Relaxed structures from a DFT study of one Xe atom in organosilicate glass (SiCOH) with one methyl group to each Si (modelled as Si22C22O33H66)

They can include metastable forms, forms that only their symmetry keeps from distorting, and reference structures, such as a clean host or a free molecule. Many lattices were held, and may come from another functional. Learned potentials proposed many of the starting structures, and made any amorphous part.

A cell of the film with one added Xe (22 C, 66 H, 33 O, 22 Si and 1 Xe atoms), relaxed in r2SCAN+rVV10:
144
Lattice="12.3945 -0.1529 0.0934 -0.1521 12.0076 0.1371 0.0972 0.1353 11.3159" pbc="T T T"
H 9.01 0.847 0.097
H 4.359 3.68 0.093
H 4.766 1.965 0.242
C 5.346 10.897 0.328
H 6.037 3.196 0.353
H 5.028 9.85 0.391
H 10.865 10.765 0.398
Si 7.183 11.06 0.508
C 5.001 2.966 0.618
H 7.463 1.485 0.658
C 5.624 6.545 0.736
O 0.462 7.427 0.749
C 1.674 9.996 0.68
Si 0.135 5.836 0.768
H 4.569 6.252 0.816
H 0.565 1.194 0.858
H 2.267 0.719 0.954
H 9.187 3.477 1.006
H 0.811 10.49 1.13
H 4.825 11.461 1.111
H 9.541 6.98 1.157
C 9.017 7.937 1.217
H 8.321 4.982 1.35
H 6.222 5.792 1.257
H 5.738 7.487 1.285
C 1.482 1.297 1.449
H 1.773 2.35 1.426
O 1.411 5.032 1.395
H 2.377 9.765 1.487
H 9.692 8.643 1.71
C 8.83 4.129 1.811
O 11.271 5.521 1.858
H 8.146 7.819 1.87
O 7.596 10.694 2.046
Si 4.707 3.093 2.429
H 8.096 3.581 2.404
H 4.149 8.851 2.571
O 3.296 3.835 2.734
H 9.039 1.388 2.829
Si 10.265 4.687 2.813
Si 2.114 4.918 2.846
O 4.657 1.624 3.128
H 12.04 8.223 3.081
Si 1.181 0.697 3.17
O 5.885 3.945 3.166
O 2.717 6.355 3.262
O 9.943 10.518 3.261
O 0.065 11.408 3.252
O 11.046 3.389 3.407
Si 8.403 11.038 3.405
C 8.515 0.839 3.618
H 7.487 1.217 3.672
C 4.056 8.823 3.662
O 2.56 0.259 3.93
H 3.227 9.478 3.948
O 1.049 4.441 3.962
O 0.473 1.835 4.074
O 9.888 5.671 4.053
O 5.234 6.302 4.138
C 11.899 8.602 4.099
H 4.982 9.235 4.074
Si 11.341 10.351 4.09
Si 3.812 7.093 4.216
Si 12.308 3.171 4.421
Si 3.879 1.05 4.452
Si 5.947 4.894 4.48
H 0.463 8.67 4.531
H 9.024 1.081 4.556
H 11.178 7.947 4.596
O 7.68 10.209 4.61
O 8.276 7.637 4.77
O 7.484 5.116 4.865
H 5.322 11.208 4.901
Si 8.741 6.115 5.109
O 3.397 2.313 5.37
C 4.852 11.961 5.537
Si 7.956 8.979 5.638
O 11.125 10.945 5.602
O 5.234 4.172 5.735
O 3.293 7.013 5.751
H 5.812 0.542 5.852
H 0.326 6.342 5.858
C 11.776 3.339 6.166
H 5.638 8.371 6.248
H 11.234 4.273 6.314
H 4.315 11.448 6.342
H 11.113 2.508 6.428
Si 3.963 3.42 6.42
O 9.285 9.3 6.524
H 8.747 0.297 6.724
H 0.239 3.482 6.75
O 2.799 4.531 6.667
C 6.526 8.753 6.762
C 9.314 6 6.857
Si 2.534 6.125 6.888
C 0.74 6.519 6.856
Si 10.287 10.516 6.929
H 10.29 6.478 6.987
H 0.583 7.576 7.106
H 3.706 9.358 7.143
H 9.385 4.96 7.189
H 6.26 9.693 7.258
H 8.622 6.513 7.534
H 0.176 5.922 7.576
H 6.782 8.045 7.554
C 9.312 11.932 7.601
Xe 1.336 0.761 7.822
H 10.102 0.76 7.771
H 4.468 1.509 7.885
H 2.115 9.514 7.908
C 4.515 2.597 7.984
O 11.334 9.96 8.04
C 3.188 9.411 8.103
H 5.546 2.874 8.216
H 6.41 5.52 8.241
O 3.206 6.536 8.313
H 8.742 11.599 8.477
H 3.522 10.315 8.625
H 3.889 2.878 8.836
Si 3.535 7.915 9.122
C 6.237 5.321 9.306
H 5.281 4.8 9.386
O 5.084 7.898 9.588
Si 11.303 9.616 9.631
H 7.028 4.648 9.657
H 0.776 5.422 9.772
O 0.286 8.964 9.844
O 10.02 8.659 9.912
H 11.462 5.723 10.022
O 7.651 7.603 10.122
H 7.769 1.2 10.268
Si 6.188 6.896 10.269
H 10.409 11.805 10.299
H 12.007 4.106 10.524
C 12.279 5.167 10.494
O 2.612 7.896 10.463
C 11.197 11.144 10.669
H 5.112 11.411 10.669
H 12.139 11.699 10.658
Si 8.681 8.632 10.839
O 8.029 10.131 10.83
Si 1.297 8.619 11.079
C 8.022 0.9 11.291
H 2.261 10.838 11.317

A cell of the film with one added Xe (22 C, 66 H, 33 O, 22 Si and 1 Xe atoms), relaxed in r2SCAN+rVV10:
144
Lattice="12.3945 -0.1529 0.0934 -0.1521 12.0076 0.1371 0.0972 0.1353 11.3159" pbc="T T T"
H 4.445 3.69 0.23
H 11.026 10.898 0.243
H 4.808 1.964 0.364
H 4.923 9.742 0.41
C 5.247 10.787 0.393
H 0.953 1.026 0.532
H 6.102 3.164 0.538
Si 7.087 10.945 0.547
H 7.402 1.383 0.697
O 0.341 7.339 0.713
C 1.588 9.896 0.714
C 5.053 2.952 0.764
Si 0.199 5.719 0.753
C 5.794 6.524 0.835
H 9.741 6.955 0.935
H 2.599 0.564 0.998
H 8.553 4.595 1.016
H 4.749 6.238 1.017
C 9.202 7.899 1.053
H 0.734 10.429 1.133
H 2.036 2.23 1.239
H 9.35 3.034 1.222
H 4.745 11.318 1.212
C 1.739 1.177 1.28
H 6.437 5.766 1.296
O 1.529 5.066 1.43
H 5.97 7.465 1.369
H 9.899 8.617 1.497
H 2.247 9.621 1.544
C 8.915 3.879 1.764
O 11.331 5.259 1.798
H 8.402 7.745 1.783
O 7.526 10.569 2.076
H 8.061 3.528 2.347
H 4.344 8.71 2.466
Si 4.711 3.064 2.568
H 9.051 1.309 2.683
Si 10.187 4.708 2.799
O 3.331 3.866 2.858
Si 2.155 4.962 2.914
H 12.113 8.269 2.939
Si 1.106 0.763 2.964
O -0.051 11.501 3.043
O 4.552 1.589 3.243
O 5.916 3.841 3.345
O 2.757 6.397 3.336
O 9.884 10.427 3.252
Si 8.361 10.997 3.396
C 8.539 0.812 3.51
O 0.268 2.028 3.516
H 7.528 1.23 3.588
O 9.557 5.964 3.614
C 4.289 8.769 3.557
H 3.513 9.499 3.815
O 10.856 3.716 3.903
H 5.254 9.145 3.912
O 2.321 0.398 3.996
O 1.024 4.523 3.98
C 12.003 8.656 3.957
Si 11.348 10.371 3.968
O 5.21 6.177 4.324
Si 3.89 7.121 4.256
H 0.591 8.77 4.348
H 9.087 1.076 4.421
Si 12.314 3.221 4.43
Si 3.688 1.086 4.543
H 11.332 7.977 4.492
Si 5.971 4.796 4.66
O 7.634 10.288 4.672
O 8.022 7.683 4.828
O 7.506 5.089 5.02
Si 8.691 6.209 4.965
H 4.924 11.096 5.095
O 3.267 2.387 5.438
O 11.214 10.965 5.49
Si 7.93 9.055 5.694
C 4.55 11.939 5.681
O 3.304 7.264 5.766
H 5.577 0.462 5.941
O 5.29 4.031 5.92
H 0.348 6.426 5.866
C 12.248 2.879 6.233
H 11.37 2.261 6.449
H 0.746 2.481 6.45
O 9.387 9.287 6.393
Si 3.856 3.488 6.483
O 2.821 4.739 6.518
H 10.184 5.098 6.548
C 9.701 6.078 6.49
H 10.473 6.85 6.522
H 5.665 8.596 6.509
H 3.978 11.548 6.527
H 8.828 0.278 6.609
H 12.184 3.792 6.831
C 0.762 6.67 6.85
Si 10.379 10.508 6.811
Si 2.559 6.308 6.861
H 0.573 7.733 7.044
C 6.606 8.939 6.954
H 9.079 6.208 7.383
H 3.796 9.53 7.366
H 6.42 9.895 7.454
C 9.385 11.905 7.489
H 0.219 6.096 7.605
H 10.173 0.728 7.669
H 6.893 8.221 7.728
O 11.444 9.963 7.918
H 2.157 9.607 8.033
C 4.032 2.695 8.144
H 3.436 1.777 8.181
H 6.408 5.452 8.326
O 3.253 6.626 8.297
C 3.217 9.508 8.291
H 5.073 2.434 8.361
H 8.807 11.571 8.36
H 3.678 3.351 8.944
H 3.503 10.378 8.893
Xe 9.439 3.36 9.081
Si 3.535 7.946 9.216
H 5.07 4.934 9.351
C 6.101 5.296 9.367
Si 11.307 9.642 9.511
O 9.945 8.779 9.713
H 6.73 4.51 9.792
H 1.057 5.357 9.821
O 5.06 7.901 9.754
O 0.217 8.919 9.831
H 11.698 5.476 9.926
O 7.671 7.527 10.072
H 10.429 11.849 10.152
H 7.604 1.068 10.306
Si 6.197 6.867 10.331
C 0.131 5.163 10.376
H 12.187 11.775 10.35
H 12.362 3.928 10.489
O 2.532 7.823 10.493
C 11.256 11.214 10.485
Si 8.689 8.609 10.738
O 7.925 10.047 10.838
H 5.001 11.353 10.76
Si 1.201 8.546 11.079
C 7.911 0.782 11.317
H 9.003 0.851 11.368
H 2.235 10.722 11.382

A cell of the film (22 C, 66 H, 33 O and 22 Si atoms), relaxed in r2SCAN+rVV10:
143
Lattice="12.3945 -0.1529 0.0934 -0.1521 12.0076 0.1371 0.0972 0.1353 11.3159" pbc="T T T"
H 9.045 0.837 0.092
H 4.351 3.587 0.19
H 5.062 9.856 0.239
C 5.362 10.91 0.243
H 11.156 10.872 0.253
H 4.912 1.923 0.38
H 0.997 0.927 0.507
H 6.058 3.269 0.516
Si 7.194 11.083 0.475
H 7.504 1.52 0.623
O 0.294 7.255 0.559
C 5.04 2.945 0.748
Si 0.076 5.658 0.733
C 1.671 9.736 0.693
C 5.832 6.492 0.801
H 4.799 6.149 0.942
H 2.641 0.465 0.974
H 9.678 7.007 1.016
H 8.482 4.772 1.129
C 9.175 7.974 1.098
H 0.83 10.284 1.124
H 4.819 11.413 1.052
C 1.788 1.092 1.245
H 2.091 2.141 1.174
H 9.259 3.189 1.207
H 6.494 5.787 1.313
H 5.924 7.456 1.317
O 1.429 4.986 1.352
H 2.301 9.395 1.521
H 9.887 8.67 1.552
C 8.849 4.002 1.816
H 8.343 7.869 1.802
O 11.284 5.36 1.905
O 7.549 10.702 2.024
H 8 3.62 2.387
H 4.345 8.737 2.409
Si 4.672 3.075 2.547
H 9.011 1.408 2.763
O 3.253 3.823 2.8
Si 2.09 4.935 2.828
Si 1.16 0.723 2.941
Si 10.162 4.725 2.88
H 12.057 8.27 2.982
O -0.014 11.475 3.039
O 4.566 1.609 3.248
O 2.725 6.379 3.176
O 9.886 10.516 3.237
O 5.834 3.914 3.323
Si 8.357 11.067 3.38
O 0.359 2.015 3.482
C 4.218 8.785 3.494
C 8.498 0.871 3.566
H 7.477 1.262 3.64
H 3.442 9.527 3.713
O 10.846 3.61 3.847
O 9.605 5.921 3.822
O 0.974 4.543 3.929
H 5.165 9.141 3.914
O 2.37 0.344 3.974
C 11.93 8.667 3.996
Si 11.337 10.406 3.974
Si 3.772 7.138 4.17
O 5.105 6.223 4.35
Si 12.322 3.188 4.389
H 0.504 8.754 4.414
Si 3.709 1.069 4.538
H 9.028 1.118 4.492
H 11.224 8.012 4.515
O 7.62 10.287 4.608
Si 5.878 4.842 4.656
O 8.033 7.697 4.888
O 7.409 5.128 5.026
Si 8.632 6.201 5.088
H 4.978 11.102 5.09
O 3.235 2.343 5.444
O 11.202 11.03 5.486
O 3.07 7.294 5.628
Si 7.921 9.106 5.687
C 4.599 11.946 5.673
H 5.622 0.485 5.918
O 5.202 4.054 5.903
H 0.154 6.407 5.967
C 12.237 2.854 6.192
O 2.694 4.748 6.35
H 11.376 2.207 6.388
H 0.744 2.489 6.437
Si 3.755 3.521 6.439
O 9.363 9.379 6.398
H 5.66 8.636 6.481
H 4.041 11.555 6.529
H 8.848 0.372 6.674
C 9.49 6.03 6.705
H 12.123 3.77 6.778
H 9.893 5.019 6.828
Si 2.442 6.302 6.763
H 10.31 6.746 6.8
Si 10.379 10.579 6.818
C 0.648 6.652 6.914
C 6.578 9.028 6.93
H 0.47 7.713 7.122
C 9.562 -0.03 7.401
H 3.849 9.498 7.352
H 6.355 10.007 7.367
H 8.797 6.221 7.533
H 10.197 0.792 7.744
H 0.172 6.074 7.711
H 6.862 8.362 7.75
O 11.443 9.998 7.904
H 2.221 9.574 8.041
O 3.267 6.566 8.141
C 3.862 2.875 8.16
H 4.776 2.296 8.326
H 6.539 5.414 8.302
C 3.281 9.441 8.282
H 3.005 2.224 8.364
H 8.836 11.612 8.399
H 3.837 3.695 8.883
H 3.591 10.275 8.923
Si 3.562 7.828 9.131
C 6.483 5.233 9.382
Si 11.37 9.648 9.494
H 5.646 4.555 9.557
H 7.401 4.716 9.684
O 5.08 7.714 9.669
O 0.3 8.923 9.738
H 0.653 5.01 9.786
O 10.028 8.769 9.755
H 11.337 5.307 10.039
O 7.685 7.656 10.08
H 7.83 1.212 10.241
H 10.516 11.841 10.196
Si 6.296 6.825 10.308
H 12.281 11.764 10.338
O 2.54 7.678 10.392
C 12.177 4.816 10.544
C 11.353 11.203 10.494
H 5.138 11.48 10.605
H 11.92 3.762 10.695
Si 8.743 8.688 10.754
O 8.072 10.174 10.805
Si 1.238 8.447 10.986
C 8.056 0.917 11.273
H 2.357 10.569 11.404

A cell of the film with one added Xe (22 C, 66 H, 33 O, 22 Si and 1 Xe atoms), relaxed in r2SCAN+rVV10:
144
Lattice="11.8319 -0.1017 0.5703 -0.1065 12.2159 -0.0664 0.5727 -0.072 11.2829" pbc="T T T"
H 1.566 7.668 0.338
Si 1.621 0.951 0.419
O 5.061 1.836 0.627
H 2.486 6.176 0.63
H 8.085 3.744 0.672
O 1.327 11.607 0.781
H 4.693 6.306 0.868
H 11.082 1.353 1.014
O 11.394 5.164 1.114
C 5.367 5.472 1.083
C 1.821 6.915 1.088
Si 7.217 11.216 1.093
H 4.762 4.57 1.23
O 7.103 9.607 1.289
H 9.658 11.399 1.377
Si 8.076 8.339 1.569
H 8.944 0.736 1.714
O 2.022 1.826 1.734
Si 0.327 6.066 1.746
H 3.307 9.511 1.736
O 0.035 9.535 1.77
O 5.912 11.909 1.808
C 8.776 11.874 1.814
H 2.373 7.398 1.898
Si 5.545 1.237 2.05
Si 1.159 10.666 2.1
O 7.237 7.2 2.321
H 9.834 3.004 2.524
O 9.296 8.839 2.499
O 6.778 2.096 2.61
Si 6.373 5.851 2.573
C 2.798 9.985 2.581
O 7.409 4.654 2.919
O 0.774 4.973 2.863
H 3.447 10.798 2.932
H 8.803 11.694 2.895
O 11.126 7.002 3.028
O 4.275 1.306 3.064
Si 2.814 2.016 3.124
Si 10.747 8.575 3.171
O 0.538 11.555 3.323
O 2.978 3.594 3.437
H 2.723 9.259 3.398
C 9.411 2.811 3.516
Si 7.595 3.162 3.552
H 6.207 10.005 3.747
H 9.65 1.781 3.798
O 5.449 6.071 3.888
Si 1.92 4.724 3.982
H 9.925 3.486 4.211
O 2.801 6.078 4.186
O 1.967 1.384 4.341
H 7.197 8.728 4.461
C 6.591 9.609 4.692
Si 1.062 0.096 4.76
Si 4.233 6.445 4.884
C 10.631 9.11 4.927
H 10.057 10.041 4.977
O 4.236 8.051 5.122
H 7.243 10.367 5.141
C 6.857 3.05 5.246
H 5.777 3.223 5.192
H 0.441 3.304 5.29
H 11.611 9.296 5.372
C 1.077 4.163 5.521
H 10.12 8.358 5.535
O 1.861 11.351 5.636
H 10.732 1.164 5.704
H 4.298 1.253 5.699
H 7.008 2.05 5.67
Si 5.186 9.191 5.797
H 7.285 3.78 5.939
H 0.439 4.955 5.925
O 4.31 10.513 6.075
H 8.195 7.557 6.247
C 11.41 0.523 6.275
H 1.782 3.854 6.299
H 4.301 4.436 6.314
H 9.17 6.08 6.337
H 7.402 5.993 6.388
C 4.391 5.516 6.473
H 10.741 11.866 6.556
C 3.936 0.995 6.698
C 8.268 6.573 6.72
Si 3.147 11.49 6.653
Xe 1.121 7.762 6.818
H 3.187 1.739 6.993
H 5.351 5.697 6.966
H 7.134 11.756 7.074
H 11.73 1.082 7.161
H 3.602 5.816 7.17
O 5.721 8.6 7.212
H 9.979 3.579 7.286
H 4.778 1.062 7.394
H 8.533 2.659 7.735
H 8.431 10.771 7.776
C 7.791 11.646 7.944
H 8.539 0.314 8.063
C 9.505 3.013 8.097
H 10.128 2.137 8.297
C 2.62 10.98 8.35
H 1.591 4.966 8.353
H 2.197 9.973 8.364
H 4.384 3.095 8.623
Si 8.348 6.753 8.553
H 1.854 11.664 8.729
Si 5.816 8.523 8.829
O 9.728 7.547 8.91
H 3.457 11.013 9.054
O 7.109 7.604 9.159
H 3.399 8.16 9.24
H 5.993 3.443 9.272
O 8.336 5.304 9.297
C 1.715 5.038 9.437
H 4.358 6.674 9.429
H 11.56 9.907 9.373
O 6.001 10.016 9.441
C 4.975 3.142 9.542
Si 6.783 11.437 9.47
O 5.78 0.405 9.637
Si 9.31 4.03 9.631
H 2.501 5.767 9.641
C 4.346 7.754 9.607
H 2.055 4.063 9.799
O 10.781 4.577 10.071
H 4.558 3.937 10.17
H 10.101 10.421 10.234
Si 10.401 7.985 10.329
C 10.956 9.737 10.271
Si 4.949 1.54 10.448
O 3.422 1.012 10.643
O 11.678 7.017 10.624
H 12.166 0.818 10.668
H 0.668 2.554 10.713
H 4.381 7.915 10.689
Si 11.951 5.415 10.793
O 7.742 11.493 10.784
H 7.611 2.724 10.899
C 0.62 1.497 10.984
C 8.637 3.066 11.044
H 11.574 9.987 11.141
H 9.264 2.181 11.213
H 6.579 5.254 11.488
O 9.261 7.705 11.466

A cell of the film with one added Xe (22 C, 66 H, 33 O, 22 Si and 1 Xe atoms), relaxed in r2SCAN+rVV10:
144
Lattice="11.8319 -0.1017 0.5703 -0.1065 12.2159 -0.0664 0.5727 -0.072 11.2829" pbc="T T T"
H 1.622 7.847 0.308
H 2.662 6.409 0.35
O 8.791 7.994 0.438
Si 1.753 0.839 0.592
H 11.42 1.764 0.719
O 11.769 5.104 0.824
O 1.074 11.556 0.807
O 5.246 1.945 0.917
H 4.639 5.093 0.862
C 5.348 5.926 0.906
H 4.785 6.862 0.886
C 1.981 7.031 0.939
Si 7.245 11.104 1.289
H 9.087 0.635 1.386
Si 0.589 5.988 1.516
H 9.696 11.242 1.505
H 9.657 2.968 1.603
H 3.304 9.697 1.694
H 2.553 7.453 1.769
O 0.074 9.37 1.825
O 7.182 9.569 1.808
C 8.844 11.87 1.784
Si 8.201 8.315 1.908
O 5.968 11.881 1.941
O 2.025 1.585 2.016
Si 1.07 10.614 2.139
Si 5.649 1.201 2.302
O 7.256 4.465 2.381
Si 6.376 5.819 2.421
O 1.116 4.83 2.523
O 7.396 7.073 2.512
C 2.78 10.087 2.572
C 9.592 2.966 2.696
O 11.254 6.754 2.825
O 9.405 8.666 2.934
H 8.875 12.005 2.87
O 6.891 1.937 3.004
H 10.204 3.809 3.04
H 3.37 10.93 2.953
H 10.046 2.045 3.072
O 4.345 1.174 3.262
Si 7.855 3.239 3.269
Si 10.946 8.287 3.28
H 2.79 9.313 3.347
Si 2.851 1.783 3.391
O 0.396 11.46 3.358
O 2.958 3.36 3.723
O 5.498 5.799 3.787
Si 1.962 4.642 3.89
O 2.879 5.963 4.131
H 6.07 10.593 4.203
O 2.076 1.029 4.596
H 0.529 8.575 4.684
H 7.11 9.268 4.74
Si 0.845 -0.023 4.832
Si 4.335 6.313 4.787
O 4.401 7.929 4.906
C 7.816 3.63 5.074
C 11.28 8.457 5.08
C 6.37 10.002 5.074
H 10.82 1.485 5.267
C 0.793 4.379 5.279
H 8.517 4.438 5.305
H 6.82 3.936 5.407
H 0.253 5.308 5.497
H 10.867 9.376 5.504
H 11.887 3.514 5.588
H 10.87 7.61 5.635
H 8.113 2.751 5.654
Si 4.907 9.179 5.82
H 6.845 10.67 5.8
O 1.184 11.085 5.855
C 11.152 0.723 5.979
O 3.687 10.244 5.958
H 10.342 -0.007 6.085
H 1.301 4.056 6.192
H 4.344 4.394 6.313
H 9.126 6.475 6.301
H 7.381 6.727 6.261
H 8.474 8.118 6.321
C 4.481 5.476 6.425
Xe 5.301 1.291 6.529
H 1.937 7.953 6.456
C 8.316 7.1 6.691
Si 2.295 10.371 6.816
H 11.294 1.204 6.95
H 5.449 5.646 6.906
H 3.707 5.846 7.107
H 10.348 4.283 7.316
O 5.23 8.554 7.295
C 1.707 8.662 7.26
H 9.25 2.905 7.447
H 0.627 8.624 7.434
H 8.228 0.519 7.688
H 1.007 5.665 7.84
C 9.953 3.53 8.003
H 2.565 0.296 8.085
H 2.202 8.304 8.17
H 9.102 11.391 8.225
H 10.794 2.897 8.312
C 2.567 11.456 8.294
Si 8.281 7.059 8.533
C 8.585 0.024 8.597
H 1.338 4.128 8.668
O 6.354 10.426 8.729
H 3.57 11.337 8.714
C 1.253 5.211 8.804
Si 5.797 8.897 8.777
H 4.016 2.814 9.023
H 9.223 0.728 9.138
O 8.183 5.524 9.071
H 2.238 5.587 9.105
O 9.641 7.753 9.104
O 7 7.862 9.117
H 1.848 11.241 9.092
H 11.49 10.064 9.411
Si 9.184 4.297 9.498
H 5.454 3.658 9.624
Si 7.077 11.621 9.552
O 6.081 0.562 9.907
H 0.924 1.252 9.921
H 7.527 2.544 9.864
C 4.602 3.038 9.919
H 4.082 7.703 10.035
H 3.695 9.433 9.975
C 4.509 8.709 10.068
O 10.388 4.9 10.412
C 10.988 9.907 10.372
H 10.154 10.612 10.427
C 8.246 3.073 10.495
Si 10.398 8.17 10.488
H 3.969 3.639 10.585
H 1.458 2.751 10.726
Si 11.838 5.555 10.655
O 11.68 7.181 10.689
Si 5.087 1.488 10.791
C 1.109 1.727 10.89
H 8.926 2.322 10.916
O 7.646 11.034 10.956
O 3.757 0.608 11.116
H 4.965 8.84 11.056
H 11.701 10.142 11.169
H 7.712 3.538 11.327
H 6.547 5.822 11.29

A cell of the film with one added Xe (22 C, 66 H, 33 O, 22 Si and 1 Xe atoms), relaxed in r2SCAN+rVV10:
144
Lattice="11.8319 -0.1017 0.5703 -0.1065 12.2159 -0.0664 0.5727 -0.072 11.2829" pbc="T T T"
H 2.643 6.474 0.161
H 1.585 7.898 0.238
H 8.903 2.791 0.432
H 5.898 5.124 0.409
O 9.067 7.904 0.455
Si 1.705 0.896 0.579
O 5.246 1.788 0.727
O 11.655 5.151 0.72
C 1.966 7.042 0.803
H 11.377 1.918 0.908
H 8.292 4.387 0.881
H 4.678 6.303 0.884
O 1.042 11.65 0.967
Si 7.428 11.25 1.092
C 9.119 -0.006 1.226
C 5.267 5.452 1.239
Si 0.584 5.985 1.393
H 4.579 4.64 1.5
H 9.862 11.589 1.463
H 2.544 7.413 1.656
O 7.571 9.742 1.65
Si 8.317 8.322 1.825
H 3.207 9.686 1.784
H 9.053 0.836 1.92
O 2.167 1.721 1.902
O 6.232 11.976 1.949
Si 5.751 1.262 2.172
O 7.24 7.201 2.207
Si 1.023 10.7 2.295
O 1.143 4.804 2.361
H 9.821 3.494 2.587
O 11.818 9.382 2.564
O 6.913 2.221 2.72
Si 6.281 5.986 2.675
C 2.726 10.107 2.673
O 11.356 6.772 2.809
O 9.385 8.467 3.035
H 3.361 10.93 3.027
O 4.474 1.274 3.184
Si 2.984 1.918 3.274
O 7.199 4.799 3.276
Si 10.958 8.243 3.369
H 5.393 9.219 3.376
H 2.718 9.342 3.459
C 9.473 3.211 3.586
O 3.087 3.504 3.587
O 0.432 11.556 3.561
Si 7.628 3.298 3.73
H 9.874 2.22 3.822
Si 1.947 4.671 3.762
O 5.34 6.523 3.885
O 2.734 6.062 4.069
H 6.071 10.623 4.188
H 9.913 3.929 4.288
H 6.877 9.05 4.31
C 5.905 9.548 4.282
O 2.174 1.225 4.477
Xe 8.86 11.547 4.602
H 0.541 8.339 4.794
Si 4.082 6.458 4.901
Si 1.072 0.12 4.951
C 0.783 4.282 5.133
C 11.296 8.332 5.177
H 5.952 2.754 5.446
C 7.034 2.921 5.444
H 11.965 3.344 5.435
O 3.854 7.957 5.49
H 10.967 9.281 5.612
H 10.791 7.523 5.712
H 7.504 2.004 5.819
Si 4.934 9.157 5.78
H 10.896 1.472 5.89
H 4.435 4.23 5.882
H 11.981 5.048 5.916
O 1.695 11.288 5.88
H 4.111 1.183 6.117
H 1.317 4.014 6.05
H 7.256 3.725 6.152
C 4.37 5.252 6.266
H 8.428 7.594 6.283
O 4.136 10.447 6.315
H 7.391 6.178 6.392
C 11.568 0.846 6.481
H 9.145 5.984 6.496
H 5.297 5.468 6.807
C 8.307 6.63 6.785
Si 2.953 11.367 6.936
H 10.96 0.103 7.005
H 3.553 5.286 6.993
O 5.915 8.671 6.995
C 3.729 0.875 7.095
H 7.128 11.568 7.119
H 12.039 1.484 7.239
H 2.976 1.607 7.411
H 9.517 3.218 7.481
H 4.559 0.903 7.804
H 8.33 10.497 7.846
H 1.573 5.653 7.872
C 7.752 11.415 8.005
H 8.557 0.038 8.141
H 3.383 7.76 8.23
H 8.177 2.433 8.334
C 9.188 2.838 8.454
H 1.961 9.714 8.474
Si 8.262 6.826 8.62
Si 5.703 8.517 8.606
C 2.395 10.715 8.569
H 9.854 2.012 8.728
H 1.668 4.073 8.668
C 1.648 5.153 8.844
H 4.237 2.972 8.854
C 4.142 7.64 9.008
H 1.63 11.367 9.003
H 4.353 6.571 9.114
O 9.585 7.642 9.087
O 6.97 7.658 9.144
H 11.435 9.993 9.187
H 2.595 5.445 9.3
O 8.211 5.367 9.343
O 5.692 9.985 9.313
H 3.228 10.669 9.277
Si 6.675 11.271 9.481
H 5.735 3.532 9.613
O 5.889 0.407 9.697
C 4.772 3.044 9.803
Si 9.23 4.152 9.756
O 10.748 4.75 9.817
H 3.723 8.002 9.948
H 0.621 1.214 10.084
C 10.951 9.852 10.159
H 10.05 10.475 10.175
Si 12.025 5.512 10.44
O 11.798 7.13 10.402
Si 10.48 8.093 10.366
H 4.204 3.704 10.471
Si 5.017 1.413 10.622
H 1.362 2.731 10.648
O 7.556 11.083 10.821
O 3.61 0.653 10.939
H 11.636 10.2 10.939
C 0.976 1.758 10.967
C 8.784 3.515 11.42
H 9.916 0.322 11.515
H 7.771 3.109 11.467
